Relaxed structures from a DFT study of these cases:
- a 2-atom Co cluster on Si(100)-(2×1), with one F on each dimer atom
- a single Co adatom on Si(100)-(2×1), with one F on each dimer atom
- a 3-atom Co cluster on Si(100)-(2×1), with one F on each dimer atom

They can include metastable forms and reference structures, such as a clean host or a free molecule. Learned potentials proposed many of the starting structures, and made any amorphous part.

A clean slab (F8H16Si56), relaxed in r2SCAN+rVV10 with the first 32 atoms held:
80
Lattice="10.8715 0 0 0 10.8715 0 0 0 28.9" pbc="T T F"
H 0.805 0.806 2.004
H 6.239 0.804 2
H 1.912 1.913 2.004
H 7.349 1.915 2
H 3.523 3.524 2.004
H 8.957 3.522 2
H 4.63 4.631 2.004
H 10.067 4.633 2
H 0.803 6.24 2
H 6.241 6.242 2.004
H 7.348 7.349 2.004
H 1.914 7.35 2
H 3.521 8.958 2
H 8.959 8.96 2.004
H 4.631 10.068 2
H 10.066 10.067 2.004
Si -0.001 0.001 2.927
Si 5.435 0.001 2.927
Si 2.717 2.719 2.927
Si 8.153 2.719 2.927
Si -0.001 5.436 2.927
Si 5.435 5.436 2.927
Si 2.717 8.154 2.927
Si 8.153 8.154 2.927
Si 4.076 1.36 4.286
Si 9.512 1.36 4.286
Si 1.358 4.077 4.286
Si 6.794 4.077 4.286
Si 4.076 6.795 4.286
Si 9.512 6.795 4.286
Si 1.358 9.513 4.286
Si 6.794 9.513 4.286
Si 8.133 0.02 5.643
Si 5.455 2.699 5.643
Si 10.851 2.738 5.643
Si 8.173 5.417 5.643
Si 2.698 5.456 5.643
Si 0.019 8.135 5.643
Si 5.415 8.174 5.643
Si 2.737 10.852 5.643
Si 1.358 1.36 6.93
Si 4.076 4.077 6.93
Si 6.794 6.795 6.93
Si 9.512 9.513 6.93
Si 6.794 1.36 7.069
Si 9.512 4.077 7.069
Si 1.358 6.795 7.069
Si 4.076 9.513 7.069
Si -0.001 0.001 8.258
Si 2.717 2.719 8.258
Si 5.435 5.436 8.258
Si 8.153 8.154 8.258
Si 5.435 0.001 8.46
Si 8.153 2.719 8.46
Si -0.001 5.436 8.46
Si 2.717 8.154 8.46
Si 9.568 1.304 9.728
Si 4.021 1.415 9.728
Si 1.414 4.022 9.728
Si 6.739 4.133 9.728
Si 4.132 6.74 9.728
Si 9.456 6.851 9.728
Si 6.85 9.457 9.728
Si 1.303 9.569 9.728
Si 2.215 0.503 10.931
Si 0.502 2.216 10.931
Si 4.933 3.221 10.931
Si 3.22 4.934 10.931
Si 7.65 5.939 10.931
Si 5.938 7.652 10.931
Si 10.368 8.657 10.931
Si 8.656 10.369 10.931
F 2.604 0.114 12.435
F 0.112 2.606 12.435
F 5.322 2.831 12.435
F 2.83 5.324 12.435
F 8.04 5.549 12.435
F 5.548 8.041 12.435
F 10.758 8.267 12.435
F 8.266 10.759 12.435

A slab (CoF8H16Si56, net moment 1 μB), relaxed in r2SCAN+rVV10 with the first 32 atoms held:
81
Lattice="10.8715 0 0 0 10.8715 0 0 0 28.9" pbc="T T F"
H 0.805 0.806 2.004
H 6.239 0.804 2
H 1.912 1.913 2.004
H 7.349 1.915 2
H 3.523 3.524 2.004
H 8.957 3.522 2
H 4.63 4.631 2.004
H 10.067 4.632 2
H 0.803 6.24 2
H 6.241 6.242 2.004
H 7.348 7.349 2.004
H 1.914 7.35 2
H 3.521 8.958 2
H 8.959 8.96 2.004
H 4.631 10.068 2
H 10.066 10.067 2.004
Si 0 0.001 2.927
Si 5.435 0.001 2.927
Si 2.717 2.718 2.927
Si 8.153 2.718 2.927
Si 0 5.436 2.927
Si 5.435 5.436 2.927
Si 2.717 8.154 2.927
Si 8.153 8.154 2.927
Si 4.076 1.36 4.286
Si 9.512 1.36 4.286
Si 1.358 4.077 4.286
Si 6.794 4.077 4.286
Si 4.076 6.795 4.286
Si 9.512 6.795 4.286
Si 1.358 9.513 4.286
Si 6.794 9.513 4.286
Si 8.143 0.017 5.641
Si 5.457 2.702 5.645
Si 10.849 2.735 5.645
Si 8.162 5.42 5.641
Si 2.701 5.458 5.645
Si 0.016 8.145 5.641
Si 5.418 8.164 5.641
Si 2.734 10.85 5.645
Si 1.362 1.363 6.931
Si 4.073 4.074 6.931
Si 6.787 6.788 6.945
Si 9.519 9.52 6.945
Si 6.82 1.369 7.063
Si 9.486 4.068 7.063
Si 1.367 6.821 7.063
Si 4.067 9.488 7.063
Si 2.717 2.718 8.233
Si 0.013 0.014 8.268
Si 5.421 5.423 8.269
Si 8.153 8.154 8.257
Si 10.813 5.494 8.411
Si 5.493 10.814 8.411
Si 8.153 2.718 8.502
Si 2.717 8.154 8.502
Si 4.129 1.302 9.686
Si 1.306 4.134 9.685
Si 9.437 6.869 9.745
Si 6.869 9.439 9.745
Si 9.624 1.329 9.757
Si 6.682 4.107 9.757
Si 4.107 6.685 9.757
Si 1.327 9.624 9.757
Co 2.717 2.718 10.479
Si 7.63 5.921 10.947
Si 5.921 7.632 10.947
Si 10.385 8.676 10.947
Si 8.676 10.387 10.947
Si 2.261 0.514 11.039
Si 0.516 2.261 11.038
Si 4.918 3.176 11.038
Si 3.174 4.923 11.039
F 8.037 5.537 12.446
F 5.536 8.04 12.446
F 10.769 8.269 12.446
F 8.268 10.771 12.446
F 10.853 2.652 12.492
F 5.453 2.785 12.493
F 2.782 5.457 12.493
F 2.652 10.852 12.494

A clean slab (F8H16Si56), relaxed in PBEsol with the first 32 atoms held:
80
Lattice="10.8715 0 0 0 10.8715 0 0 0 28.9" pbc="T T F"
H 0.805 0.806 2.004
H 6.239 0.804 2
H 1.912 1.913 2.004
H 7.349 1.915 2
H 3.523 3.524 2.004
H 8.957 3.522 2
H 4.63 4.631 2.004
H 10.067 4.633 2
H 0.803 6.24 2
H 6.241 6.242 2.004
H 7.348 7.349 2.004
H 1.914 7.35 2
H 3.521 8.958 2
H 8.959 8.96 2.004
H 4.631 10.068 2
H 10.066 10.067 2.004
Si -0.001 0.001 2.927
Si 5.435 0.001 2.927
Si 2.717 2.719 2.927
Si 8.153 2.719 2.927
Si -0.001 5.436 2.927
Si 5.435 5.436 2.927
Si 2.717 8.154 2.927
Si 8.153 8.154 2.927
Si 4.076 1.36 4.286
Si 9.512 1.36 4.286
Si 1.358 4.077 4.286
Si 6.794 4.077 4.286
Si 4.076 6.795 4.286
Si 9.512 6.795 4.286
Si 1.358 9.513 4.286
Si 6.794 9.513 4.286
Si 8.133 0.021 5.639
Si 5.455 2.699 5.639
Si 10.851 2.738 5.639
Si 8.173 5.417 5.639
Si 2.697 5.456 5.639
Si 0.019 8.134 5.639
Si 5.415 8.174 5.639
Si 2.737 10.852 5.639
Si 1.358 1.36 6.926
Si 4.076 4.077 6.926
Si 6.794 6.795 6.926
Si 9.512 9.513 6.926
Si 6.794 1.36 7.06
Si 9.512 4.077 7.06
Si 1.358 6.795 7.06
Si 4.076 9.513 7.06
Si -0.001 0.001 8.254
Si 2.717 2.719 8.254
Si 5.435 5.436 8.254
Si 8.153 8.154 8.254
Si 5.435 0.001 8.446
Si 8.153 2.719 8.446
Si -0.001 5.436 8.446
Si 2.717 8.154 8.446
Si 9.564 1.307 9.714
Si 4.024 1.412 9.714
Si 1.411 4.025 9.714
Si 6.742 4.13 9.714
Si 4.129 6.743 9.714
Si 9.46 6.848 9.714
Si 6.846 9.461 9.714
Si 1.306 9.566 9.714
Si 2.213 0.505 10.911
Si 0.503 2.214 10.911
Si 4.931 3.223 10.911
Si 3.221 4.932 10.911
Si 7.649 5.941 10.911
Si 5.939 7.65 10.911
Si 10.367 8.658 10.911
Si 8.657 10.368 10.911
F 2.601 0.117 12.426
F 0.116 2.602 12.426
F 5.319 2.835 12.426
F 2.834 5.32 12.426
F 8.037 5.553 12.426
F 5.551 8.038 12.426
F 10.755 8.271 12.426
F 8.269 10.756 12.426

A slab (CoF8H16Si56), relaxed in PBEsol with the first 32 atoms held:
81
Lattice="10.8715 0 0 0 10.8715 0 0 0 28.9" pbc="T T F"
H 0.805 0.806 2.004
H 6.239 0.804 2
H 1.912 1.913 2.004
H 7.349 1.915 2
H 3.523 3.524 2.004
H 8.957 3.522 2
H 4.63 4.631 2.004
H 10.067 4.632 2
H 0.803 6.24 2
H 6.241 6.242 2.004
H 7.348 7.349 2.004
H 1.914 7.35 2
H 3.521 8.958 2
H 8.959 8.96 2.004
H 4.631 10.068 2
H 10.066 10.067 2.004
Si 0 0.001 2.927
Si 5.435 0.001 2.927
Si 2.717 2.718 2.927
Si 8.153 2.718 2.927
Si 0 5.436 2.927
Si 5.435 5.436 2.927
Si 2.717 8.154 2.927
Si 8.153 8.154 2.927
Si 4.076 1.36 4.286
Si 9.512 1.36 4.286
Si 1.358 4.077 4.286
Si 6.794 4.077 4.286
Si 4.076 6.795 4.286
Si 9.512 6.795 4.286
Si 1.358 9.513 4.286
Si 6.794 9.513 4.286
Si 8.143 0.018 5.637
Si 5.457 2.702 5.643
Si 10.848 2.735 5.643
Si 8.162 5.419 5.637
Si 2.701 5.458 5.642
Si 0.016 8.145 5.638
Si 5.418 8.164 5.638
Si 2.734 10.85 5.642
Si 1.363 1.364 6.926
Si 4.071 4.073 6.927
Si 6.786 6.787 6.941
Si 9.52 9.521 6.941
Si 6.822 1.37 7.056
Si 9.483 4.067 7.056
Si 1.369 6.823 7.056
Si 4.065 9.485 7.056
Si 2.717 2.718 8.23
Si 0.014 0.015 8.263
Si 5.421 5.422 8.263
Si 8.153 8.154 8.252
Si 10.809 5.497 8.398
Si 5.496 10.811 8.398
Si 8.153 2.718 8.496
Si 2.717 8.154 8.496
Si 4.133 1.3 9.663
Si 9.63 1.339 9.746
Si 1.301 4.136 9.663
Si 6.676 4.097 9.746
Si 4.097 6.677 9.746
Si 9.438 6.868 9.735
Si 6.867 9.44 9.735
Si 1.337 9.631 9.746
Co 2.717 2.718 10.48
Si 7.623 5.919 10.931
Si 5.918 7.624 10.931
Si 10.387 8.684 10.931
Si 8.683 10.389 10.931
Si 2.27 0.526 11.026
Si 0.527 2.271 11.026
Si 4.908 3.166 11.026
Si 3.165 4.91 11.026
F 8.033 5.537 12.44
F 5.536 8.035 12.439
F 10.77 8.274 12.44
F 8.273 10.772 12.439
F 10.851 2.656 12.488
F 5.454 2.781 12.488
F 2.779 5.457 12.488
F 2.655 10.852 12.489

A clean slab (F8H16Si56), relaxed in rev-vdW-DF2 with the first 32 atoms held:
80
Lattice="10.8715 0 0 0 10.8715 0 0 0 28.9" pbc="T T F"
H 0.805 0.806 2.004
H 6.239 0.804 2
H 1.912 1.913 2.004
H 7.349 1.915 2
H 3.523 3.524 2.004
H 8.957 3.522 2
H 4.63 4.631 2.004
H 10.067 4.633 2
H 0.803 6.24 2
H 6.241 6.242 2.004
H 7.348 7.349 2.004
H 1.914 7.35 2
H 3.521 8.958 2
H 8.959 8.96 2.004
H 4.631 10.068 2
H 10.066 10.067 2.004
Si -0.001 0.001 2.927
Si 5.435 0.001 2.927
Si 2.717 2.719 2.927
Si 8.153 2.719 2.927
Si -0.001 5.436 2.927
Si 5.435 5.436 2.927
Si 2.717 8.154 2.927
Si 8.153 8.154 2.927
Si 4.076 1.36 4.286
Si 9.512 1.36 4.286
Si 1.358 4.077 4.286
Si 6.794 4.077 4.286
Si 4.076 6.795 4.286
Si 9.512 6.795 4.286
Si 1.358 9.513 4.286
Si 6.794 9.513 4.286
Si 8.134 0.019 5.653
Si 5.454 2.7 5.653
Si 10.852 2.737 5.653
Si 8.172 5.418 5.653
Si 2.698 5.455 5.653
Si 0.018 8.135 5.653
Si 5.416 8.173 5.653
Si 2.736 10.853 5.653
Si 1.358 1.36 6.952
Si 4.076 4.077 6.952
Si 6.794 6.795 6.952
Si 9.512 9.513 6.952
Si 6.794 1.36 7.085
Si 9.512 4.077 7.085
Si 1.358 6.795 7.085
Si 4.076 9.513 7.085
Si -0.001 0.001 8.289
Si 2.717 2.719 8.289
Si 5.435 5.436 8.289
Si 8.153 8.154 8.289
Si 5.435 0.001 8.484
Si 8.153 2.719 8.484
Si -0.001 5.436 8.484
Si 2.717 8.154 8.484
Si 9.565 1.306 9.765
Si 4.023 1.413 9.765
Si 1.411 4.024 9.765
Si 6.741 4.13 9.765
Si 4.129 6.742 9.765
Si 9.459 6.848 9.765
Si 6.847 9.46 9.765
Si 1.305 9.566 9.765
Si 2.218 0.5 10.978
Si 0.499 2.219 10.978
Si 4.936 3.218 10.978
Si 3.217 4.937 10.978
Si 7.654 5.936 10.978
Si 5.934 7.655 10.978
Si 10.372 8.653 10.978
Si 8.652 10.373 10.978
F 2.62 0.098 12.493
F 0.097 2.621 12.493
F 5.338 2.816 12.493
F 2.815 5.339 12.493
F 8.056 5.534 12.493
F 5.532 8.057 12.493
F 10.774 8.252 12.493
F 8.25 10.775 12.493

A slab (CoF8H16Si56), relaxed in rev-vdW-DF2 with the first 32 atoms held:
81
Lattice="10.8715 0 0 0 10.8715 0 0 0 28.9" pbc="T T F"
H 0.805 0.806 2.004
H 6.239 0.804 2
H 1.912 1.913 2.004
H 7.349 1.915 2
H 3.523 3.524 2.004
H 8.957 3.522 2
H 4.63 4.631 2.004
H 10.067 4.632 2
H 0.803 6.24 2
H 6.241 6.242 2.004
H 7.348 7.349 2.004
H 1.914 7.35 2
H 3.521 8.958 2
H 8.959 8.96 2.004
H 4.631 10.068 2
H 10.066 10.067 2.004
Si 0 0.001 2.927
Si 5.435 0.001 2.927
Si 2.717 2.718 2.927
Si 8.153 2.718 2.927
Si 0 5.436 2.927
Si 5.435 5.436 2.927
Si 2.717 8.154 2.927
Si 8.153 8.154 2.927
Si 4.076 1.36 4.286
Si 9.512 1.36 4.286
Si 1.358 4.077 4.286
Si 6.794 4.077 4.286
Si 4.076 6.795 4.286
Si 9.512 6.795 4.286
Si 1.358 9.513 4.286
Si 6.794 9.513 4.286
Si 8.145 0.017 5.65
Si 5.455 2.704 5.656
Si 10.851 2.733 5.656
Si 8.161 5.42 5.65
Si 2.703 5.456 5.656
Si 0.015 8.146 5.651
Si 5.419 8.162 5.651
Si 2.732 10.852 5.656
Si 1.365 1.366 6.958
Si 4.069 4.07 6.958
Si 6.786 6.787 6.966
Si 9.52 9.521 6.966
Si 6.822 1.37 7.077
Si 9.484 4.067 7.077
Si 1.368 6.822 7.077
Si 4.066 9.486 7.077
Si 0.014 0.015 8.3
Si 2.717 2.718 8.277
Si 5.42 5.421 8.3
Si 8.153 8.154 8.288
Si 10.811 5.496 8.433
Si 5.495 10.813 8.433
Si 8.153 2.718 8.528
Si 2.717 8.154 8.528
Si 4.139 1.294 9.726
Si 1.295 4.143 9.726
Si 9.625 1.336 9.795
Si 6.681 4.101 9.795
Si 4.1 6.683 9.795
Si 9.44 6.867 9.782
Si 6.866 9.442 9.782
Si 1.334 9.625 9.795
Co 2.717 2.718 10.541
Si 7.631 5.917 10.998
Si 5.916 7.633 10.998
Si 10.39 8.676 10.998
Si 8.675 10.391 10.998
Si 2.27 0.513 11.092
Si 0.514 2.27 11.092
Si 4.921 3.167 11.092
Si 3.164 4.923 11.093
F 8.053 5.522 12.507
F 5.52 8.055 12.507
F 10.785 8.253 12.507
F 8.252 10.787 12.507
F 10.83 2.661 12.557
F 5.476 2.776 12.558
F 2.773 5.478 12.558
F 2.66 10.831 12.558

A slab (Co2F8H16Si56, net moment 2 μB), relaxed in r2SCAN+rVV10 with the first 32 atoms held:
82
Lattice="10.8715 0 0 0 10.8715 0 0 0 28.9" pbc="T T F"
H 0.805 0.806 2.004
H 6.239 0.804 2
H 1.912 1.913 2.004
H 7.349 1.915 2
H 3.523 3.524 2.004
H 8.957 3.522 2
H 4.63 4.631 2.004
H 10.067 4.632 2
H 0.803 6.24 2
H 6.241 6.242 2.004
H 7.348 7.349 2.004
H 1.914 7.35 2
H 3.521 8.958 2
H 8.959 8.96 2.004
H 4.631 10.068 2
H 10.066 10.067 2.004
Si 0 0.001 2.927
Si 5.435 0.001 2.927
Si 2.717 2.718 2.927
Si 8.153 2.718 2.927
Si 0 5.436 2.927
Si 5.435 5.436 2.927
Si 2.717 8.154 2.927
Si 8.153 8.154 2.927
Si 4.076 1.36 4.286
Si 9.512 1.36 4.286
Si 1.358 4.077 4.286
Si 6.794 4.077 4.286
Si 4.076 6.795 4.286
Si 9.512 6.795 4.286
Si 1.358 9.513 4.286
Si 6.794 9.513 4.286
Si 8.133 0.032 5.627
Si 5.45 2.702 5.645
Si 8.166 5.417 5.638
Si 2.701 5.451 5.644
Si 0.031 8.133 5.627
Si 5.416 8.168 5.638
Si 10.85 2.735 5.66
Si 2.733 10.853 5.66
Si 4.069 4.071 6.949
Si 6.778 6.78 6.931
Si 9.477 9.477 6.895
Si 1.372 1.374 6.963
Si 6.825 1.385 7.053
Si 9.496 4.079 7.064
Si 1.384 6.826 7.053
Si 4.077 9.498 7.063
Si 8.138 8.141 8.247
Si 10.804 10.805 8.238
Si 2.737 2.74 8.331
Si 5.427 5.429 8.272
Si 10.839 5.503 8.387
Si 5.501 10.841 8.386
Si 8.157 2.732 8.486
Si 2.73 8.158 8.486
Co 1.246 1.242 9.476
Si 9.461 6.886 9.712
Si 6.884 9.465 9.713
Si 9.593 1.353 9.781
Si 6.711 4.141 9.758
Si 4.14 6.714 9.758
Si 1.351 9.591 9.784
Si 4.3 1.244 9.903
Si 1.238 4.316 9.919
Co 2.816 2.825 10.497
Si 7.665 5.955 10.925
Si 5.953 7.669 10.925
Si 10.384 8.682 10.934
Si 8.682 10.387 10.933
Si 2.537 0.36 11.059
Si 0.363 2.538 11.057
Si 4.984 3.185 11.055
Si 3.185 4.991 11.059
F 8.08 5.571 12.423
F 5.568 8.084 12.423
F 10.753 8.248 12.43
F 8.249 10.757 12.429
F 5.508 2.955 12.549
F 2.49 0.1 12.624
F 0.093 2.482 12.62
F 2.97 5.51 12.558

A slab (Co2F8H16Si56, net moment 2 μB), relaxed in PBEsol with the first 32 atoms held:
82
Lattice="10.8715 0 0 0 10.8715 0 0 0 28.9" pbc="T T F"
H 0.805 0.806 2.004
H 6.239 0.804 2
H 1.912 1.913 2.004
H 7.349 1.915 2
H 3.523 3.524 2.004
H 8.957 3.522 2
H 4.63 4.631 2.004
H 10.067 4.632 2
H 0.803 6.24 2
H 6.241 6.242 2.004
H 7.348 7.349 2.004
H 1.914 7.35 2
H 3.521 8.958 2
H 8.959 8.96 2.004
H 4.631 10.068 2
H 10.066 10.067 2.004
Si 0 0.001 2.927
Si 5.435 0.001 2.927
Si 2.717 2.718 2.927
Si 8.153 2.718 2.927
Si 0 5.436 2.927
Si 5.435 5.436 2.927
Si 2.717 8.154 2.927
Si 8.153 8.154 2.927
Si 4.076 1.36 4.286
Si 9.512 1.36 4.286
Si 1.358 4.077 4.286
Si 6.794 4.077 4.286
Si 4.076 6.795 4.286
Si 9.512 6.795 4.286
Si 1.358 9.513 4.286
Si 6.794 9.513 4.286
Si 8.13 0.033 5.62
Si 5.45 2.703 5.642
Si 8.167 5.418 5.636
Si 2.702 5.451 5.641
Si 0.032 8.131 5.62
Si 5.416 8.169 5.636
Si 10.855 2.73 5.659
Si 2.729 10.857 5.659
Si 4.056 4.057 6.946
Si 6.771 6.772 6.928
Si 9.458 9.459 6.875
Si 1.35 1.352 6.968
Si 6.835 1.394 7.043
Si 1.393 6.836 7.043
Si 9.501 4.078 7.055
Si 4.077 9.502 7.055
Si 8.129 8.132 8.247
Si 10.774 10.775 8.221
Si 2.715 2.724 8.315
Si 5.417 5.418 8.263
Si 10.837 5.52 8.368
Si 5.518 10.839 8.368
Si 8.174 2.729 8.479
Si 2.728 8.174 8.479
Co 1.207 1.201 9.437
Si 6.729 4.145 9.737
Si 4.145 6.731 9.737
Si 9.477 6.897 9.71
Si 6.897 9.481 9.711
Si 4.292 1.303 9.814
Si 9.625 1.362 9.757
Si 1.303 4.303 9.819
Si 1.361 9.622 9.76
Co 2.817 2.82 10.51
Si 7.672 5.965 10.905
Si 5.964 7.675 10.905
Si 10.404 8.707 10.912
Si 8.707 10.407 10.912
Si 2.535 0.416 11.014
Si 0.422 2.535 11.01
Si 4.997 3.227 11.047
Si 3.227 5.001 11.05
F 8.069 5.575 12.417
F 5.574 8.072 12.416
F 10.763 8.268 12.42
F 8.269 10.767 12.42
F 5.525 2.932 12.537
F 2.938 5.527 12.542
F 2.512 0.116 12.583
F 0.114 2.509 12.579

A slab (Co2F8H16Si56, net moment 2 μB), relaxed in rev-vdW-DF2 with the first 32 atoms held:
82
Lattice="10.8715 0 0 0 10.8715 0 0 0 28.9" pbc="T T F"
H 0.805 0.806 2.004
H 6.239 0.804 2
H 1.912 1.913 2.004
H 7.349 1.915 2
H 3.523 3.524 2.004
H 8.957 3.522 2
H 4.63 4.631 2.004
H 10.067 4.632 2
H 0.803 6.24 2
H 6.241 6.242 2.004
H 7.348 7.349 2.004
H 1.914 7.35 2
H 3.521 8.958 2
H 8.959 8.96 2.004
H 4.631 10.068 2
H 10.066 10.067 2.004
Si 0 0.001 2.927
Si 5.435 0.001 2.927
Si 2.717 2.718 2.927
Si 8.153 2.718 2.927
Si 0 5.436 2.927
Si 5.435 5.436 2.927
Si 2.717 8.154 2.927
Si 8.153 8.154 2.927
Si 4.076 1.36 4.286
Si 9.512 1.36 4.286
Si 1.358 4.077 4.286
Si 6.794 4.077 4.286
Si 4.076 6.795 4.286
Si 9.512 6.795 4.286
Si 1.358 9.513 4.286
Si 6.794 9.513 4.286
Si 8.133 0.031 5.634
Si 8.167 5.417 5.648
Si 0.03 8.133 5.634
Si 5.416 8.168 5.648
Si 5.446 2.705 5.655
Si 10.857 2.73 5.673
Si 2.703 5.447 5.654
Si 2.728 10.859 5.673
Si 6.773 6.774 6.95
Si 9.47 9.47 6.909
Si 1.36 1.362 7.001
Si 4.056 4.058 6.979
Si 6.826 1.389 7.062
Si 9.5 4.077 7.078
Si 1.389 6.827 7.062
Si 4.075 9.502 7.077
Si 5.421 5.422 8.299
Si 8.134 8.135 8.273
Si 10.792 10.794 8.263
Si 2.723 2.728 8.378
Si 10.843 5.507 8.405
Si 5.506 10.844 8.404
Si 8.16 2.73 8.505
Si 2.729 8.161 8.504
Co 1.225 1.22 9.53
Si 9.47 6.888 9.744
Si 6.888 9.473 9.745
Si 9.591 1.354 9.807
Si 6.727 4.145 9.787
Si 4.146 6.73 9.787
Si 1.352 9.588 9.809
Si 4.328 1.256 9.948
Si 1.253 4.342 9.961
Co 2.833 2.84 10.558
Si 7.677 5.958 10.968
Si 5.959 7.679 10.968
Si 10.392 8.684 10.979
Si 8.685 10.395 10.979
Si 2.55 0.345 11.079
Si 0.352 2.549 11.078
Si 5.013 3.208 11.117
Si 3.209 5.019 11.12
F 8.101 5.558 12.476
F 5.557 8.103 12.476
F 10.764 8.231 12.486
F 8.232 10.768 12.486
F 5.549 2.966 12.622
F 2.979 5.553 12.627
F 2.502 0.088 12.663
F 0.088 2.493 12.661

A slab (Co3F8H16Si56, net moment 3 μB), relaxed in r2SCAN+rVV10 with the first 32 atoms held:
83
Lattice="10.8715 0 0 0 10.8715 0 0 0 28.9" pbc="T T F"
H 0.805 0.806 2.004
H 6.239 0.804 2
H 1.912 1.913 2.004
H 7.349 1.915 2
H 3.523 3.524 2.004
H 8.957 3.522 2
H 4.63 4.631 2.004
H 10.067 4.632 2
H 0.803 6.24 2
H 6.241 6.242 2.004
H 7.348 7.349 2.004
H 1.914 7.35 2
H 3.521 8.958 2
H 8.959 8.96 2.004
H 4.631 10.068 2
H 10.066 10.067 2.004
Si 0 0.001 2.927
Si 5.435 0.001 2.927
Si 2.717 2.718 2.927
Si 8.153 2.718 2.927
Si 0 5.436 2.927
Si 5.435 5.436 2.927
Si 2.717 8.154 2.927
Si 8.153 8.154 2.927
Si 4.076 1.36 4.286
Si 9.512 1.36 4.286
Si 1.358 4.077 4.286
Si 6.794 4.077 4.286
Si 4.076 6.795 4.286
Si 9.512 6.795 4.286
Si 1.358 9.513 4.286
Si 6.794 9.513 4.286
Si 5.467 2.676 5.646
Si 10.801 2.789 5.62
Si 8.168 5.421 5.647
Si 0.042 8.122 5.645
Si 5.44 8.149 5.616
Si 2.728 10.861 5.626
Si 8.149 0.005 5.655
Si 2.713 5.44 5.655
Si 1.29 1.427 6.883
Si 4.08 4.034 6.94
Si 6.795 6.794 6.95
Si 9.555 9.51 6.94
Si 4.112 9.478 7.026
Si 6.782 1.316 7.08
Si 9.492 4.097 7.099
Si 1.401 6.808 7.081
Co 2.651 0.064 8.055
Si 0.011 0.029 8.286
Si 2.689 2.707 8.286
Si 5.429 5.407 8.257
Si 8.183 8.159 8.256
Si 5.375 0.046 8.526
Si 8.131 2.702 8.472
Si 0.015 5.457 8.471
Si 2.672 8.215 8.524
Co 4.909 8.68 9.099
Si 9.562 1.313 9.748
Si 1.405 4.027 9.747
Si 6.729 4.13 9.741
Si 9.459 6.859 9.741
Si 6.917 9.47 9.75
Si 3.987 1.432 9.828
Si 4.118 6.673 9.75
Si 1.287 9.602 9.828
Co 3.452 10.141 10.226
Si 7.636 5.952 10.92
Si 0.454 2.264 10.97
Si 4.918 3.268 10.978
Si 3.18 4.946 10.993
Si 5.941 7.648 10.951
Si 10.323 8.669 10.976
Si 8.645 10.407 10.992
Si 2.135 0.575 11.354
F 10.856 2.735 12.427
F 8.008 5.579 12.432
F 5.327 2.882 12.478
F 2.76 5.355 12.48
F 5.54 8.048 12.451
F 10.707 8.261 12.477
F 8.237 10.822 12.481
F 2.184 0.512 12.95

A slab (Co3F8H16Si56, net moment 3 μB), relaxed in PBEsol with the first 32 atoms held:
83
Lattice="10.8715 0 0 0 10.8715 0 0 0 28.9" pbc="T T F"
H 0.805 0.806 2.004
H 6.239 0.804 2
H 1.912 1.913 2.004
H 7.349 1.915 2
H 3.523 3.524 2.004
H 8.957 3.522 2
H 4.63 4.631 2.004
H 10.067 4.632 2
H 0.803 6.24 2
H 6.241 6.242 2.004
H 7.348 7.349 2.004
H 1.914 7.35 2
H 3.521 8.958 2
H 8.959 8.96 2.004
H 4.631 10.068 2
H 10.066 10.067 2.004
Si 0 0.001 2.927
Si 5.435 0.001 2.927
Si 2.717 2.718 2.927
Si 8.153 2.718 2.927
Si 0 5.436 2.927
Si 5.435 5.436 2.927
Si 2.717 8.154 2.927
Si 8.153 8.154 2.927
Si 4.076 1.36 4.286
Si 9.512 1.36 4.286
Si 1.358 4.077 4.286
Si 6.794 4.077 4.286
Si 4.076 6.795 4.286
Si 9.512 6.795 4.286
Si 1.358 9.513 4.286
Si 6.794 9.513 4.286
Si 5.472 2.671 5.64
Si 10.786 2.804 5.614
Si 8.161 5.428 5.645
Si 0.047 8.117 5.639
Si 5.431 8.159 5.621
Si 2.721 10.868 5.62
Si 8.152 0.002 5.652
Si 2.716 5.438 5.652
Si 1.282 1.436 6.845
Si 4.08 4.025 6.93
Si 9.565 9.509 6.93
Si 6.787 6.802 6.95
Si 4.102 9.488 7.03
Si 6.778 1.306 7.075
Si 9.484 4.106 7.097
Si 1.412 6.811 7.075
Co 2.626 0.087 8.006
Si 5.428 5.399 8.247
Si 8.19 8.161 8.247
Si 0.039 0.017 8.266
Si 2.7 2.679 8.266
Si 5.364 0.041 8.525
Si 8.133 2.693 8.459
Si 0.024 5.457 8.459
Si 2.677 8.226 8.525
Co 4.925 8.664 9.092
Si 9.579 1.305 9.716
Si 1.413 4.011 9.717
Si 6.73 4.118 9.725
Si 4.111 6.655 9.737
Si 9.472 6.861 9.725
Si 6.934 9.479 9.737
Si 3.981 1.426 9.815
Si 1.294 9.609 9.816
Co 3.452 10.14 10.134
Si 0.476 2.242 10.942
Si 7.644 5.946 10.896
Si 5.95 7.64 10.931
Si 4.923 3.252 10.969
Si 3.181 4.916 10.981
Si 10.338 8.668 10.969
Si 8.673 10.409 10.981
Si 2.16 0.561 11.306
F 0.006 2.712 12.409
F 8.023 5.568 12.415
F 5.561 8.029 12.445
F 5.344 2.885 12.48
F 2.754 5.322 12.477
F 10.705 8.246 12.48
F 8.267 10.835 12.476
F 2.24 0.486 12.909
